Relaxed structures from a DFT study of an adlayer of SiCl on Si-terminated NbSi2(10-12)

They can include metastable forms and reference structures, such as a clean host or a free molecule. Learned potentials proposed many of the starting structures, and made any amorphous part.

A slab (Cl17Nb27Si77), relaxed in rev-vdW-DF2 with the first 45 atoms held:
121
Lattice="14.3393 0 0 -4.658 10.7008 0 0 0 25" pbc="T T F"
Si 10.837 1.617 6
Si 6.56 2.243 6.037
Si -0.275 5.184 6
Si 9.787 5.81 6.037
Si 2.952 8.751 6
Si -1.325 9.377 6.037
Si 13.782 0.504 6.487
Si 2.67 4.071 6.487
Si 5.897 7.638 6.487
Nb 8.364 0.541 6.881
Si 4.105 1.081 6.863
Nb 11.592 4.108 6.881
Si 7.332 4.648 6.863
Nb 0.479 7.674 6.881
Si 10.559 8.215 6.863
Nb 0.284 2.986 7.313
Nb 3.511 6.553 7.313
Nb 6.738 10.12 7.313
Nb 1.702 0.082 7.744
Nb 4.929 3.648 7.744
Nb 8.156 7.215 7.744
Si 9.119 3.031 7.763
Si -1.993 6.598 7.763
Si 1.234 10.165 7.763
Si 12.238 1.901 8.138
Si 1.126 5.468 8.138
Si 4.353 9.035 8.138
Si 6.803 2.023 8.588
Si 2.526 2.649 8.626
Si 10.03 5.59 8.588
Si 5.753 6.216 8.626
Si -1.082 9.157 8.588
Si 8.981 9.783 8.626
Si 9.748 0.911 9.076
Si -1.364 4.478 9.076
Si 1.863 8.045 9.076
Nb 4.331 0.947 9.47
Si 0.071 1.487 9.451
Nb 7.558 4.514 9.47
Si 3.298 5.054 9.451
Nb 10.785 8.081 9.47
Si 6.525 8.621 9.451
Nb 10.589 3.393 9.901
Nb -0.523 6.96 9.901
Nb 2.704 10.526 9.901
Nb 12.008 0.49 10.344
Si 5.075 3.428 10.296
Si 8.314 7.014 10.334
Si -2.764 10.573 10.344
Nb 0.888 4.064 10.424
Nb 4.12 7.648 10.368
Si 8.221 2.28 10.681
Si 11.448 5.828 10.749
Si 0.344 9.425 10.765
Si 12.805 2.945 11.038
Si 2.776 2.381 11.132
Si 6.023 6.044 11.13
Si 9.213 9.522 11.129
Si 1.693 6.653 11.22
Si 4.959 10.201 11.208
Si 9.002 4.877 11.646
Si 5.72 1.271 11.657
Si -2.141 8.438 11.652
Nb 0.328 1.349 11.996
Si 10.37 1.885 12.033
Nb 3.501 4.966 12.028
Si -0.757 5.594 12.118
Nb 6.781 8.576 12.146
Si 2.507 9.054 12.197
Nb 6.573 3.789 12.353
Nb 9.825 7.324 12.431
Nb 3.364 0.193 12.576
Nb 7.982 0.908 12.873
Si 12.382 0.342 12.963
Nb 11.198 4.394 13.005
Si 4.367 7.423 12.986
Nb 0.101 8.026 12.994
Si 4.26 2.823 13.142
Si -3.777 9.85 13.17
Si -0.805 3.37 13.272
Si 1.6 3.678 13.252
Si 7.445 6.225 13.262
Si 8.774 3.388 13.636
Si -2.25 6.852 13.786
Si 5.267 5.351 13.885
Si 4.939 9.598 13.853
Si 1.937 6.273 13.977
Si 1.19 10.457 13.984
Si 1.677 1.504 14.173
Si 11.571 2.088 14.431
Si 6.437 2.323 14.47
Si 7.839 8.61 14.473
Si -1.652 9.185 14.556
Si 4.192 1.33 14.897
Si 9.456 1.305 14.9
Si 10.406 8.197 14.872
Si 0.442 4.74 15.155
Si 9.702 4.826 15.297
Si -1.908 5.194 15.365
Si 8.142 6.544 15.539
Si 0.841 8.018 15.452
Cl 4.568 5.017 15.912
Cl 0.83 0.906 15.955
Si 3.197 6.892 16.11
Si 4.399 8.88 16.116
Si 2.206 9.762 16.148
Cl 7.639 9.975 16.08
Cl 12.468 2.394 16.334
Cl 6.756 2.822 16.451
Cl -1.292 9.694 16.565
Cl 3.735 2.008 16.801
Cl 9.307 0.945 16.936
Cl 1.098 3.939 16.945
Cl 10.287 8.223 16.967
Cl 9.545 3.942 17.174
Cl 0.125 7.08 17.152
Cl -2.237 5.417 17.409
Cl 7.196 6.3 17.37
Cl 5.243 8.857 18.024
Cl 3.002 6.403 18.133
Cl 1.656 10.332 18.063

A slab (Cl17Nb27Si77), relaxed in rev-vdW-DF2 with the first 45 atoms held:
121
Lattice="14.3393 0 0 -4.658 10.7008 0 0 0 25" pbc="T T F"
Si 10.837 1.617 6
Si 6.56 2.243 6.037
Si -0.275 5.184 6
Si 9.787 5.81 6.037
Si 2.952 8.751 6
Si -1.325 9.377 6.037
Si 13.782 0.504 6.487
Si 2.67 4.071 6.487
Si 5.897 7.638 6.487
Nb 8.364 0.541 6.881
Si 4.105 1.081 6.863
Nb 11.592 4.108 6.881
Si 7.332 4.648 6.863
Nb 0.479 7.674 6.881
Si 10.559 8.215 6.863
Nb 0.284 2.986 7.313
Nb 3.511 6.553 7.313
Nb 6.738 10.12 7.313
Nb 1.702 0.082 7.744
Nb 4.929 3.648 7.744
Nb 8.156 7.215 7.744
Si 9.119 3.031 7.763
Si -1.993 6.598 7.763
Si 1.234 10.165 7.763
Si 12.238 1.901 8.138
Si 1.126 5.468 8.138
Si 4.353 9.035 8.138
Si 6.803 2.023 8.588
Si 2.526 2.649 8.626
Si 10.03 5.59 8.588
Si 5.753 6.216 8.626
Si -1.082 9.157 8.588
Si 8.981 9.783 8.626
Si 9.748 0.911 9.076
Si -1.364 4.478 9.076
Si 1.863 8.045 9.076
Nb 4.331 0.947 9.47
Si 0.071 1.487 9.451
Nb 7.558 4.514 9.47
Si 3.298 5.054 9.451
Nb 10.785 8.081 9.47
Si 6.525 8.621 9.451
Nb 10.589 3.393 9.901
Nb -0.523 6.96 9.901
Nb 2.704 10.526 9.901
Si 5.084 3.447 10.3
Si 8.316 7.011 10.325
Si -2.777 10.585 10.33
Nb 12 0.493 10.358
Nb 0.893 4.071 10.421
Nb 4.126 7.646 10.373
Si 8.213 2.269 10.725
Si 11.446 5.828 10.747
Si 0.343 9.415 10.708
Si 12.805 2.947 11.034
Si 2.787 2.399 11.124
Si 6.038 6.039 11.13
Si 9.223 9.539 11.121
Si 1.694 6.645 11.219
Si 4.953 10.199 11.245
Si 5.763 1.297 11.64
Si -2.174 8.468 11.639
Si 8.999 4.87 11.657
Nb 0.345 1.371 11.999
Si 10.371 1.896 12.067
Nb 3.523 4.988 12.051
Si -0.76 5.584 12.093
Nb 6.806 8.576 12.128
Si 2.504 9.012 12.099
Nb 6.592 3.782 12.382
Nb 9.815 7.33 12.413
Nb 3.337 0.206 12.555
Nb 0.056 8.026 12.889
Si 12.43 0.357 12.978
Nb 11.19 4.388 12.986
Si 4.401 7.445 12.984
Nb 7.971 0.791 13.139
Si 4.258 2.826 13.141
Si -0.799 3.394 13.245
Si -3.818 9.862 13.195
Si 1.614 3.696 13.253
Si 7.469 6.242 13.269
Si 0.99 10.403 13.64
Si 8.818 3.387 13.695
Si -2.264 6.886 13.723
Si 5.304 5.375 13.881
Si 5.132 9.49 13.979
Si 2.058 6.303 14.071
Si 1.717 1.534 14.183
Si 11.679 2.138 14.454
Si 7.818 8.695 14.492
Si -1.651 9.166 14.541
Si 6.449 2.43 14.557
Si 4.257 1.325 14.921
Si 10.391 8.201 14.874
Si 9.612 1.311 15.019
Si 0.454 4.82 15.079
Si 1.187 8.409 15.072
Si 9.801 4.907 15.338
Si -1.86 5.333 15.364
Si 8.186 6.604 15.533
Si 2.726 10.184 15.519
Cl 4.713 5.024 15.919
Cl 0.878 0.95 15.973
Cl 7.676 10.055 16.125
Si 4.404 8.661 16.163
Si 3.139 6.665 16.348
Cl 12.57 2.554 16.355
Cl 6.936 3.112 16.46
Cl -1.244 9.569 16.561
Cl 3.756 2.016 16.815
Cl 1.112 4.078 16.901
Cl 10.273 8.286 16.972
Cl 9.538 1.095 17.066
Cl 0.993 7.578 17.078
Cl 6.458 0.104 17.297
Cl 9.823 4.179 17.291
Cl -1.836 5.861 17.38
Cl 7.279 6.422 17.397
Cl 5.164 8.871 18.084
Cl 3.309 5.992 18.343

A slab (Cl17Nb27Si77), relaxed in rev-vdW-DF2 with the first 45 atoms held:
121
Lattice="14.3393 0 0 -4.658 10.7008 0 0 0 25" pbc="T T F"
Si 10.837 1.617 6
Si 6.56 2.243 6.037
Si -0.275 5.184 6
Si 9.787 5.81 6.037
Si 2.952 8.751 6
Si -1.325 9.377 6.037
Si 13.782 0.504 6.487
Si 2.67 4.071 6.487
Si 5.897 7.638 6.487
Nb 8.364 0.541 6.881
Si 4.105 1.081 6.863
Nb 11.592 4.108 6.881
Si 7.332 4.648 6.863
Nb 0.479 7.674 6.881
Si 10.559 8.215 6.863
Nb 0.284 2.986 7.313
Nb 3.511 6.553 7.313
Nb 6.738 10.12 7.313
Nb 1.702 0.082 7.744
Nb 4.929 3.648 7.744
Nb 8.156 7.215 7.744
Si 9.119 3.031 7.763
Si -1.993 6.598 7.763
Si 1.234 10.165 7.763
Si 12.238 1.901 8.138
Si 1.126 5.468 8.138
Si 4.353 9.035 8.138
Si 6.803 2.023 8.588
Si 2.526 2.649 8.626
Si 10.03 5.59 8.588
Si 5.753 6.216 8.626
Si -1.082 9.157 8.588
Si 8.981 9.783 8.626
Si 9.748 0.911 9.076
Si -1.364 4.478 9.076
Si 1.863 8.045 9.076
Nb 4.331 0.947 9.47
Si 0.071 1.487 9.451
Nb 7.558 4.514 9.47
Si 3.298 5.054 9.451
Nb 10.785 8.081 9.47
Si 6.525 8.621 9.451
Nb 10.589 3.393 9.901
Nb -0.523 6.96 9.901
Nb 2.704 10.526 9.901
Nb 11.986 0.485 10.298
Si 5.091 3.45 10.333
Si 8.305 7.001 10.308
Nb 4.111 7.636 10.337
Si -2.784 10.567 10.342
Nb 0.898 4.067 10.42
Si 8.226 2.256 10.738
Si 11.471 5.87 10.677
Si 0.334 9.411 10.72
Si 2.773 2.401 11.148
Si 4.958 10.121 11.092
Si 12.847 3.076 11.161
Si 5.986 6.025 11.156
Si 1.705 6.65 11.243
Si 9.192 9.517 11.151
Si 9.014 4.886 11.551
Si -2.178 8.435 11.648
Si 5.78 1.314 11.675
Nb 0.24 1.34 12.026
Si 10.454 1.893 12.142
Nb 3.537 5.003 12.108
Si -0.767 5.491 12.104
Nb 6.777 8.49 12.052
Si 2.538 9.014 12.132
Nb 9.824 7.294 12.402
Nb 6.58 3.822 12.483
Nb 3.316 0.197 12.574
Nb 11.181 4.424 12.764
Si 12.281 0.281 12.889
Nb 0.057 8.019 12.891
Si 4.364 7.537 12.979
Si 1.247 3.736 13.089
Si 7.603 6.13 13.125
Nb 8.022 0.89 13.223
Si 4.198 2.809 13.184
Si -3.763 9.85 13.201
Si 8.927 3.396 13.524
Si 5.403 10.104 13.528
Si 12.877 2.583 13.747
Si 0.995 10.43 13.664
Si -2.334 6.798 13.859
Si 1.653 1.619 14.137
Si 5.303 5.416 14.124
Si 1.977 6.225 14.055
Si 7.975 8.148 14.323
Si 6.414 2.433 14.637
Si -1.604 9.101 14.554
Si 4.223 1.251 14.943
Si 10.307 8.282 14.89
Si 0.287 4.736 15.025
Si 1.449 8.395 14.959
Si 10.389 4.095 15.312
Si 3.105 10.048 15.393
Si 9.605 1.837 15.505
Si -1.909 5.303 15.631
Si 6.317 7.102 15.596
Si 11.959 1.598 15.73
Cl 4.215 4.666 15.943
Cl 0.813 1.042 15.952
Cl 7.508 10.282 16.313
Si 4.522 8.444 16.415
Cl 6.8 3.183 16.525
Cl 9.277 5.352 16.516
Si 3.001 6.572 16.529
Cl -1.349 9.392 16.594
Cl 1.089 4.07 16.837
Cl 3.778 1.724 16.908
Cl 1.016 7.641 17.023
Cl 10.061 8.416 16.954
Cl 2.013 10.679 17.111
Cl 12.508 2.494 17.538
Cl 6.691 6.393 17.528
Cl 9.307 1.614 17.563
Cl -1.867 5.973 17.605
Cl 4.902 9.026 18.369
Cl 3.121 5.915 18.526

A slab (Cl18Nb27Si78), relaxed in rev-vdW-DF2 with the first 45 atoms held:
123
Lattice="14.3393 0 0 -4.658 10.7008 0 0 0 25" pbc="T T F"
Si 10.837 1.617 6
Si 6.56 2.243 6.037
Si -0.275 5.184 6
Si 9.787 5.81 6.037
Si 2.952 8.751 6
Si -1.325 9.377 6.037
Si 13.782 0.504 6.487
Si 2.67 4.071 6.487
Si 5.897 7.638 6.487
Nb 8.364 0.541 6.881
Si 4.105 1.081 6.863
Nb 11.592 4.108 6.881
Si 7.332 4.648 6.863
Nb 0.479 7.674 6.881
Si 10.559 8.215 6.863
Nb 0.284 2.986 7.313
Nb 3.511 6.553 7.313
Nb 6.738 10.12 7.313
Nb 1.702 0.082 7.744
Nb 4.929 3.648 7.744
Nb 8.156 7.215 7.744
Si 9.119 3.031 7.763
Si -1.993 6.598 7.763
Si 1.234 10.165 7.763
Si 12.238 1.901 8.138
Si 1.126 5.468 8.138
Si 4.353 9.035 8.138
Si 6.803 2.023 8.588
Si 2.526 2.649 8.626
Si 10.03 5.59 8.588
Si 5.753 6.216 8.626
Si -1.082 9.157 8.588
Si 8.981 9.783 8.626
Si 9.748 0.911 9.076
Si -1.364 4.478 9.076
Si 1.863 8.045 9.076
Nb 4.331 0.947 9.47
Si 0.071 1.487 9.451
Nb 7.558 4.514 9.47
Si 3.298 5.054 9.451
Nb 10.785 8.081 9.47
Si 6.525 8.621 9.451
Nb 10.589 3.393 9.901
Nb -0.523 6.96 9.901
Nb 2.704 10.526 9.901
Nb 12.005 0.477 10.277
Nb 0.901 4.04 10.308
Si -2.797 10.56 10.332
Si 5.1 3.448 10.352
Si 8.321 7.001 10.38
Nb 4.124 7.609 10.364
Si 8.216 2.264 10.718
Si 11.352 5.888 10.711
Si 0.284 9.423 10.742
Si 9.242 9.532 11.128
Si 2.794 2.413 11.21
Si 12.814 3.035 11.168
Si 6.019 5.96 11.204
Si 1.721 6.632 11.194
Si 4.99 10.174 11.338
Si 5.749 1.317 11.679
Si -2.184 8.392 11.662
Si 8.88 4.92 11.756
Si -0.836 5.343 11.752
Nb 0.279 1.37 12.03
Nb 3.477 4.918 12.024
Si 2.487 8.981 12.016
Si 10.415 1.9 12.151
Nb 6.855 8.481 12.155
Nb 3.302 0.172 12.479
Nb 9.767 7.344 12.55
Nb 6.497 3.74 12.606
Si 12.229 0.34 12.797
Nb 11.199 4.466 12.83
Nb 7.967 0.812 12.936
Si 1.148 3.796 12.908
Si 4.496 7.467 12.96
Nb 0.052 7.947 12.961
Si -3.758 9.804 13.215
Si 4.242 2.62 13.435
Si 8.925 3.259 13.548
Si 7.352 6.108 13.565
Si 12.572 2.475 13.784
Si 1.839 6.117 13.802
Si 0.881 10.511 13.805
Si -0.51 5.285 14.017
Si -2.333 6.902 13.988
Si 1.719 1.602 14.112
Si 4.994 5.409 14.104
Si 8.408 9.257 14.182
Si 3.408 9.242 14.332
Si -1.794 9.227 14.534
Si 5.894 8.946 14.572
Si 7.08 2.316 14.877
Si 9.555 0.32 15.141
Si 1.409 8.234 15.062
Cl 9.517 7.535 15.325
Si 2.987 3.058 15.406
Si 10.012 4.09 15.503
Si 3.187 5.368 15.608
Si 11.387 1.935 15.915
Cl 5.34 0.272 15.966
Si 8.024 5.532 15.993
Cl 0.322 1.138 16.137
Si 11.712 5.766 16.101
Si 8.14 10.685 16.084
Cl -0.632 4.673 16.293
Cl 5.841 7.814 16.351
Cl -2.093 9.469 16.572
Cl 6.211 4.565 16.731
Cl 0.585 7.648 16.853
Si 7.469 1.962 17.345
Cl 3.083 2.309 17.336
Si 8.734 0 17.383
Cl 3.223 5.786 17.632
Cl 12.044 2.562 17.842
Cl 8.483 9.668 17.841
Cl 8.332 6.404 17.885
Cl 2.973 9.101 18.031
Cl -2.684 6.35 18.088
Cl 8.816 3.229 18.313
Cl 5.948 1.819 18.737
Cl 10.179 0.082 18.847
